Relaxed structures from a DFT study of Mg on Ga's site at the As core of the 90° Shockley partial in GaAs (F-43m)

They can include metastable forms and reference structures, such as a clean host or a free molecule. Learned potentials proposed many of the starting structures, and made any amorphous part.

The defect in the dipole's cell (As288Ga287Mg, charge +1), relaxed in r2SCAN:
576
Lattice="19.6274 -19.6999 0.0151 21.968 19.6999 -0.0305 0 0 16.0337" pbc="T T T"
Ga 22.722 -15.988 0.009
As 22.622 -13.535 0.006
Ga 18.002 -12.705 0.007
As 10.983 -10.242 0.015
As 17.97 -10.244 0.006
Ga 20.287 -9.431 0.004
As 20.319 -6.972 0.005
As 27.201 -6.992 0.002
Ga 22.636 -6.152 0.002
Ga 29.507 -6.195 0.02
Ga 8.598 -6.125 0.014
Ga 15.701 -6.14 0
As 36.217 -3.79 -0.008
As 8.506 -3.661 0.016
As 15.822 -3.681 -0.002
As 22.751 -3.693 -0.001
As 29.567 -3.749 0.019
Ga 3.812 -2.871 0.01
Ga 18.182 -2.869 0.002
Ga 25.072 -2.867 -0.006
As 18.518 -0.424 0.001
Ga 1.111 0.423 0.009
As 35.452 2.842 0
As 21.149 2.872 -0.005
As 14.356 3.001 -0.004
Ga 23.488 3.703 -0.005
Ga 16.647 3.755 -0.003
As 30.606 6.125 0.012
As 16.714 6.188 0.007
As 23.591 6.16 -0.003
Ga 19.011 6.993 -0.001
Ga 25.926 6.967 0.002
Ga 32.945 6.969 -0.008
As 12.134 9.415 -0.007
As 19.027 9.439 0.004
As 25.954 9.432 -0.003
Ga 14.429 10.218 0.032
Ga 21.325 10.264 -0.006
Ga 28.277 10.258 0.007
As 21.283 12.721 -0.009
As 28.249 12.726 -0.009
Ga 16.683 13.47 -0.008
Ga 23.586 13.54 -0.013
As 23.475 15.999 -0.023
Ga 18.839 16.801 -0.02
As 3.464 -0.416 0.061
Ga 7.895 0.426 0.068
Ga 30.635 3.643 0.091
As 14.396 12.656 0.079
Ga 31.879 -2.977 0.205
Ga 13.896 0.62 0.246
As 32.397 -0.605 0.685
Ga 11.624 0.619 1.33
As 34.702 -0.618 1.704
Ga 12.175 -6.059 1.946
As 12.233 -3.571 1.861
As 28.785 -0.558 1.949
Ga 24.321 0.42 1.931
As 10.967 2.936 1.903
As 16.982 -16.814 2.005
Ga 19.283 -15.982 2.011
As 19.168 -13.531 2.009
As 26.044 -13.501 1.99
Ga 14.491 -12.71 2.011
Ga 21.47 -12.712 2.007
As 21.433 -10.26 2.006
As 28.307 -10.255 1.993
As 14.479 -10.236 2.007
Ga 30.617 -9.499 2.006
Ga 9.818 -9.393 2.026
Ga 16.808 -9.42 2.013
Ga 23.733 -9.438 2.007
As 30.602 -7.075 2.014
As 16.842 -6.954 2.018
As 23.755 -6.992 2.006
As 9.828 -6.899 2.014
Ga 26.058 -6.192 2.002
Ga 19.177 -6.148 2.011
As 5.023 -3.674 2.023
As 19.299 -3.689 2.017
As 26.133 -3.748 1.998
Ga 28.423 -2.953 2.005
Ga 35.08 -3.028 2.009
Ga 21.637 -2.859 2.002
Ga 14.67 -2.82 1.982
As 21.959 -0.411 1.982
Ga 17.484 0.429 2.023
Ga 39.27 0.433 1.966
As 4.238 2.876 1.998
As 17.719 2.878 2.003
As 24.651 2.867 1.986
Ga 20.031 3.703 2.001
Ga 27.04 3.651 1.995
Ga 34.173 3.654 1.998
Ga 6.489 3.765 1.962
Ga 13.215 3.825 1.977
As 27.101 6.128 1.999
As 34.138 6.134 1.987
As 13.271 6.24 2.006
As 20.134 6.157 2.002
Ga 29.447 6.941 2.033
Ga 8.703 7.017 1.951
Ga 15.58 6.988 2.011
Ga 22.446 6.985 2.001
As 15.582 9.422 2.027
As 22.477 9.444 2
As 29.465 9.432 2.01
Ga 17.874 10.244 2.008
Ga 24.793 10.265 1.999
As 17.83 12.691 2.007
As 24.763 12.728 1.994
Ga 20.116 13.526 1.995
Ga 27.08 13.562 1.998
As 20.002 15.981 1.982
Ga 22.283 16.815 1.978
As 21.968 19.274 1.977
Ga 32.878 -6.264 2.124
Ga 7.343 -2.807 2.059
As 15.179 -0.402 2.064
Ga 4.637 0.432 2.057
As 31.817 2.869 2.094
As 7.026 -0.351 2.199
As 32.818 -3.835 2.263
Mg 31.053 0.467 2.578
As 11.758 -0.366 3.667
Ga 35.655 0.417 3.844
Ga 11.168 -2.765 3.917
As 38.061 -0.425 3.906
Ga 27.646 0.358 3.872
Ga 9.858 3.813 3.935
As 9.847 6.238 3.949
As 20.438 -16.822 4.013
Ga 22.725 -15.986 4.015
As 15.679 -13.538 4.01
As 22.615 -13.54 4.012
Ga 17.997 -12.715 4.013
Ga 24.905 -12.717 4.008
As 10.985 -10.252 4.025
As 17.97 -10.256 4.012
As 24.862 -10.276 4.009
Ga 27.157 -9.478 4.002
Ga 13.306 -9.385 4.005
Ga 20.287 -9.439 4.012
As 20.321 -6.982 4.011
As 27.152 -7.05 4.009
As 13.323 -6.895 3.985
Ga 29.462 -6.328 4.018
Ga 22.634 -6.156 4.009
Ga 15.679 -6.11 4.02
Ga 8.671 -6.017 4.025
As 29.431 -3.921 4.006
As 36.229 -3.763 4.027
As 22.746 -3.701 4.006
As 15.771 -3.642 4.03
As 8.692 -3.505 4.027
Ga 3.786 -2.884 4.015
Ga 18.154 -2.851 4.017
Ga 25.063 -2.881 3.998
As 3.452 -0.426 4.014
As 25.327 -0.429 3.976
Ga 1.126 0.426 3.991
Ga 20.862 0.424 4.015
As 28.193 2.796 4.007
As 14.294 2.884 3.964
As 21.16 2.872 4.001
As 35.416 2.87 3.98
As 7.575 2.994 3.987
Ga 16.593 3.696 4.004
Ga 23.501 3.698 3.991
Ga 37.75 3.7 3.974
As 16.687 6.147 4.014
As 23.604 6.161 3.998
Ga 12.14 7.024 4.007
Ga 18.99 6.966 4.005
Ga 25.939 6.977 3.998
Ga 32.949 6.955 4.002
As 12.129 9.446 4.012
As 19.015 9.417 4.007
As 25.974 9.451 3.999
Ga 14.44 10.202 4.037
Ga 21.315 10.251 4.004
Ga 28.303 10.294 4.006
As 21.274 12.707 3.998
As 28.305 12.782 3.996
Ga 16.685 13.488 4.018
Ga 23.576 13.529 3.994
As 23.457 15.986 3.984
Ga 18.842 16.825 3.977
As 18.503 -0.406 4.065
Ga 14.06 0.422 4.058
Ga 30.633 3.629 4.084
As 30.604 6.115 4.073
As 14.418 12.629 4.075
Ga 31.627 -3.02 4.303
Ga 8.053 0.61 4.262
As 31.079 -0.661 4.936
Ga 10.32 0.613 5.349
As 28.77 -0.651 5.8
As 34.755 -0.479 5.913
Ga 39.242 0.421 5.914
As 10.946 2.93 5.915
As 16.962 -16.823 6.01
Ga 19.27 -15.993 6.016
As 19.16 -13.539 6.02
As 26.044 -13.501 6.025
Ga 14.507 -12.703 6.014
Ga 21.464 -12.721 6.019
As 21.427 -10.268 6.019
As 28.308 -10.258 6.006
As 14.484 -10.233 6.005
Ga 30.611 -9.481 6.034
Ga 9.818 -9.397 6.029
Ga 16.813 -9.424 6.014
Ga 23.727 -9.446 6.012
As 30.604 -7.057 6.042
As 16.849 -6.962 6.01
As 23.745 -7.001 6.016
As 9.827 -6.904 6.027
Ga 19.182 -6.152 6.013
Ga 26.049 -6.214 6.014
Ga 12.171 -6.06 6.008
As 26.098 -3.774 6.017
As 5.001 -3.7 6.012
As 19.304 -3.695 6.011
As 12.223 -3.567 6.004
Ga 28.394 -3.053 6.001
Ga 21.641 -2.866 6.011
Ga 35.07 -2.941 6.014
Ga 7.312 -2.83 6.012
As 21.964 -0.418 6.016
Ga 4.483 0.435 6.038
Ga 24.29 0.433 5.995
As 4.234 2.886 6.006
As 17.702 2.869 6.011
As 24.635 2.876 6.001
Ga 13.238 3.73 5.975
Ga 20.025 3.692 6.003
Ga 27.009 3.675 5.981
Ga 34.237 3.684 6.03
Ga 6.498 3.765 6.018
As 20.13 6.149 6.008
As 27.088 6.144 6.007
As 13.26 6.172 5.995
As 34.156 6.151 6.005
Ga 8.708 7.009 5.97
Ga 15.561 6.968 6.018
Ga 22.445 6.974 6.001
Ga 29.426 6.974 6.046
As 15.576 9.406 6.038
As 22.474 9.434 6.005
As 29.457 9.453 6.022
Ga 17.873 10.224 6.011
Ga 24.791 10.251 6.002
As 17.839 12.669 6.008
As 24.755 12.714 5.997
Ga 20.117 13.53 5.999
Ga 27.07 13.54 5.994
As 20.004 15.989 5.984
Ga 22.286 16.824 5.986
As 21.976 19.284 5.958
Ga 32.904 -6.302 6.1
Ga 14.635 -2.791 6.057
As 6.778 -0.41 6.096
Ga 17.33 0.428 6.067
As 31.919 2.814 6.146
As 32.87 -3.878 6.183
As 14.931 -0.34 6.195
Ga 32.526 0.418 6.522
As 10.188 -0.395 7.672
Ga 10.824 -2.793 7.918
As 25.478 -0.424 7.946
Ga 27.875 0.399 7.908
Ga 35.925 0.383 7.865
Ga 9.873 3.781 7.933
As 20.436 -16.822 8.02
Ga 22.724 -15.988 8.025
As 15.678 -13.533 8.023
As 22.623 -13.535 8.023
Ga 17.997 -12.709 8.025
Ga 24.904 -12.674 8.017
As 10.98 -10.256 8.035
As 17.966 -10.249 8.024
As 24.878 -10.235 8.018
Ga 13.311 -9.421 8.013
Ga 20.284 -9.433 8.022
Ga 27.183 -9.434 8.01
As 20.318 -6.974 8.023
As 27.202 -6.99 8.019
As 13.35 -6.944 7.992
Ga 22.635 -6.153 8.021
Ga 29.509 -6.201 8.039
Ga 8.597 -6.125 8.031
Ga 15.698 -6.144 8.018
As 36.226 -3.795 8.002
As 8.506 -3.661 8.033
As 15.82 -3.685 8.016
As 22.749 -3.694 8.022
As 29.563 -3.747 8.035
Ga 3.811 -2.871 8.025
Ga 18.18 -2.871 8.021
Ga 25.07 -2.867 8.016
As 18.517 -0.425 8.02
As 38.229 -0.438 7.956
Ga 1.113 0.423 8.02
Ga 20.845 0.426 8.004
As 28.189 2.841 7.982
As 35.449 2.821 8.013
As 7.626 2.891 8
As 21.15 2.872 8.01
As 14.356 3.001 8.012
Ga 23.49 3.704 8.004
Ga 37.756 3.708 8
Ga 16.648 3.755 8.013
As 30.602 6.101 8.042
As 9.841 6.209 7.968
As 16.714 6.187 8.022
As 23.59 6.16 8.012
Ga 12.141 6.984 7.998
Ga 19.011 6.993 8.013
Ga 25.924 6.964 8.013
Ga 32.939 6.951 8.01
As 12.135 9.411 8.008
As 19.027 9.439 8.018
As 25.953 9.43 8.012
Ga 14.435 10.201 8.047
Ga 21.326 10.264 8.009
Ga 28.276 10.258 8.025
As 21.283 12.72 8.004
As 28.247 12.726 8.009
Ga 16.689 13.465 8.007
Ga 23.586 13.539 8.002
As 23.475 15.998 7.99
Ga 18.848 16.797 7.993
As 3.465 -0.416 8.075
Ga 7.895 0.425 8.084
Ga 30.595 3.611 8.088
As 14.408 12.635 8.092
Ga 31.88 -3.019 8.236
Ga 13.896 0.62 8.262
As 32.454 -0.634 8.787
Ga 11.624 0.618 9.346
As 34.751 -0.624 9.765
As 12.231 -3.574 9.878
As 10.968 2.935 9.92
As 16.988 -16.816 10.021
Ga 19.288 -15.981 10.026
As 19.17 -13.53 10.026
As 26.045 -13.501 10.007
Ga 14.468 -12.748 10.029
Ga 21.473 -12.709 10.024
As 14.464 -10.263 10.024
As 21.438 -10.256 10.023
As 28.308 -10.257 10.01
Ga 30.618 -9.507 10.022
Ga 9.816 -9.399 10.043
Ga 16.797 -9.435 10.03
Ga 23.74 -9.43 10.024
As 30.607 -7.083 10.029
As 16.836 -6.966 10.035
As 23.767 -6.98 10.023
As 9.826 -6.903 10.031
Ga 19.172 -6.154 10.029
Ga 26.073 -6.174 10.02
Ga 12.172 -6.062 9.963
As 5.021 -3.673 10.039
As 19.295 -3.693 10.036
As 26.162 -3.719 10.017
Ga 35.11 -3.045 10.03
Ga 21.634 -2.86 10.023
Ga 28.47 -2.937 10.035
Ga 14.667 -2.822 9.999
As 28.784 -0.481 9.972
As 21.957 -0.411 10.004
Ga 17.48 0.43 10.039
Ga 24.316 0.424 9.954
Ga 39.285 0.433 9.974
As 4.238 2.876 10.014
As 17.719 2.879 10.02
As 24.641 2.87 10.004
Ga 34.154 3.564 10.019
Ga 20.032 3.704 10.017
Ga 27.022 3.66 10.013
Ga 6.489 3.764 9.978
Ga 13.216 3.824 9.993
As 27.093 6.132 10.016
As 34.101 6.069 10.007
As 13.272 6.238 10.022
As 20.133 6.157 10.019
Ga 8.703 7.015 9.968
Ga 15.582 6.983 10.029
Ga 22.445 6.985 10.017
As 15.586 9.415 10.046
As 22.475 9.444 10.016
As 29.463 9.428 10.028
Ga 17.876 10.241 10.025
Ga 24.792 10.263 10.015
As 17.835 12.687 10.023
As 24.762 12.727 10.01
Ga 20.12 13.523 10.011
Ga 27.077 13.564 10.014
As 20.008 15.977 9.998
Ga 22.288 16.813 9.993
As 21.978 19.272 9.989
Ga 32.893 -6.304 10.136
Ga 7.341 -2.807 10.075
As 15.176 -0.403 10.081
Ga 4.637 0.432 10.072
As 31.707 2.768 10.148
Ga 29.441 6.937 10.053
As 7.026 -0.351 10.215
As 32.855 -3.876 10.263
Ga 31.029 0.39 10.486
As 11.756 -0.367 11.683
Ga 11.167 -2.765 11.934
As 38.101 -0.429 11.921
Ga 27.65 0.393 11.935
Ga 35.72 0.416 11.885
As 20.441 -16.821 12.03
Ga 22.727 -15.985 12.032
As 15.678 -13.54 12.028
As 22.618 -13.538 12.029
Ga 17.998 -12.715 12.028
Ga 24.907 -12.715 12.025
As 10.981 -10.265 12.04
As 17.97 -10.256 12.029
As 24.865 -10.272 12.026
Ga 27.16 -9.475 12.018
Ga 13.302 -9.393 12.02
Ga 20.288 -9.438 12.028
As 20.324 -6.981 12.027
As 27.157 -7.045 12.025
As 13.32 -6.901 12
Ga 29.468 -6.335 12.032
Ga 22.639 -6.153 12.025
Ga 15.676 -6.114 12.036
Ga 8.669 -6.017 12.04
As 29.455 -3.923 12.024
As 22.754 -3.698 12.022
As 15.768 -3.645 12.046
As 8.691 -3.504 12.044
Ga 3.786 -2.884 12.033
Ga 18.15 -2.852 12.033
Ga 25.073 -2.877 12.019
As 3.454 -0.426 12.031
As 25.341 -0.424 11.992
Ga 1.13 0.427 12.007
Ga 20.855 0.426 12.032
As 28.158 2.82 12.043
As 14.294 2.884 11.981
As 21.158 2.873 12.019
As 35.425 2.857 12.004
As 7.574 2.994 12.004
Ga 16.594 3.696 12.022
Ga 23.498 3.702 12.013
Ga 37.757 3.701 11.988
Ga 9.858 3.812 11.952
As 16.687 6.146 12.034
As 9.847 6.237 11.966
As 23.601 6.163 12.016
Ga 32.941 6.939 12.021
Ga 12.141 7.021 12.024
Ga 18.991 6.966 12.023
Ga 25.935 6.977 12.02
As 12.131 9.443 12.03
As 19.015 9.417 12.025
As 25.973 9.451 12.016
Ga 21.315 10.25 12.022
Ga 28.301 10.297 12.021
As 21.274 12.707 12.017
As 28.303 12.784 12.011
Ga 16.692 13.48 12.037
Ga 23.576 13.528 12.011
As 23.457 15.985 12.002
Ga 18.855 16.817 11.996
As 36.242 -3.772 12.053
As 18.498 -0.406 12.081
Ga 14.059 0.422 12.075
As 30.598 6.095 12.085
Ga 14.444 10.193 12.057
As 14.426 12.618 12.097
Ga 30.584 3.604 12.153
Ga 31.666 -3.048 12.265
Ga 8.052 0.61 12.279
As 31.149 -0.645 12.79
Ga 10.319 0.612 13.366
As 28.848 -0.625 13.8
As 34.801 -0.476 13.918
Ga 39.258 0.424 13.94
As 10.947 2.93 13.932
As 16.966 -16.82 14.027
Ga 19.273 -15.99 14.032
As 19.163 -13.536 14.035
As 26.044 -13.5 14.041
Ga 14.508 -12.702 14.033
Ga 21.467 -12.717 14.035
As 21.431 -10.264 14.034
As 28.309 -10.258 14.022
As 14.484 -10.232 14.021
Ga 30.612 -9.482 14.05
Ga 9.818 -9.396 14.041
Ga 16.814 -9.423 14.03
Ga 23.732 -9.44 14.028
As 16.85 -6.962 14.026
As 23.753 -6.993 14.031
As 9.826 -6.903 14.041
Ga 19.182 -6.151 14.029
Ga 26.059 -6.202 14.032
Ga 12.171 -6.059 14.023
As 26.124 -3.758 14.031
As 5.001 -3.7 14.029
As 19.304 -3.694 14.025
As 12.223 -3.567 14.02
Ga 28.428 -3.031 14.016
Ga 21.642 -2.865 14.025
Ga 35.073 -2.94 14.032
Ga 7.312 -2.83 14.029
As 21.962 -0.417 14.028
Ga 24.288 0.435 14.011
As 4.233 2.887 14.024
As 17.701 2.869 14.029
As 24.629 2.878 14.025
Ga 13.238 3.73 13.992
Ga 20.024 3.692 14.022
Ga 27 3.679 14.034
Ga 34.236 3.685 14.047
Ga 6.498 3.765 14.035
As 27.086 6.148 14.031
As 13.26 6.172 14.014
As 20.13 6.15 14.027
As 34.158 6.152 14.023
Ga 8.708 7.009 13.986
Ga 15.561 6.969 14.039
Ga 22.445 6.975 14.022
As 22.474 9.435 14.024
As 29.456 9.456 14.031
Ga 17.873 10.224 14.031
Ga 24.791 10.252 14.021
As 17.84 12.668 14.031
As 24.755 12.714 14.015
Ga 20.118 13.529 14.02
Ga 27.07 13.541 14.011
As 20.005 15.988 14.008
Ga 22.287 16.822 14.005
As 21.985 19.284 13.976
As 30.605 -7.057 14.058
Ga 32.902 -6.291 14.108
Ga 14.633 -2.791 14.073
As 6.777 -0.41 14.114
Ga 4.482 0.435 14.056
Ga 17.328 0.428 14.084
Ga 29.425 6.979 14.057
As 15.576 9.408 14.062
As 32.865 -3.866 14.191
As 14.929 -0.339 14.211
As 31.919 2.81 14.158
Ga 32.57 0.413 14.47
As 10.188 -0.395 15.69
Ga 10.825 -2.792 15.935
As 25.48 -0.425 15.947
Ga 35.93 0.399 15.889
Ga 9.873 3.782 15.95
As 20.434 -16.822 16.039
As 15.685 -13.523 16.04
Ga 24.904 -12.675 16.034
As 24.878 -10.236 16.034
Ga 13.315 -9.411 16.028
Ga 27.182 -9.435 16.025
As 13.352 -6.936 16.007
As 38.231 -0.433 15.973
Ga 20.846 0.426 16.018
Ga 27.886 0.383 15.97
As 28.219 2.833 16.008
As 7.626 2.892 16.018
Ga 37.756 3.716 16.012
As 9.841 6.21 15.984
Ga 12.141 6.987 16.015
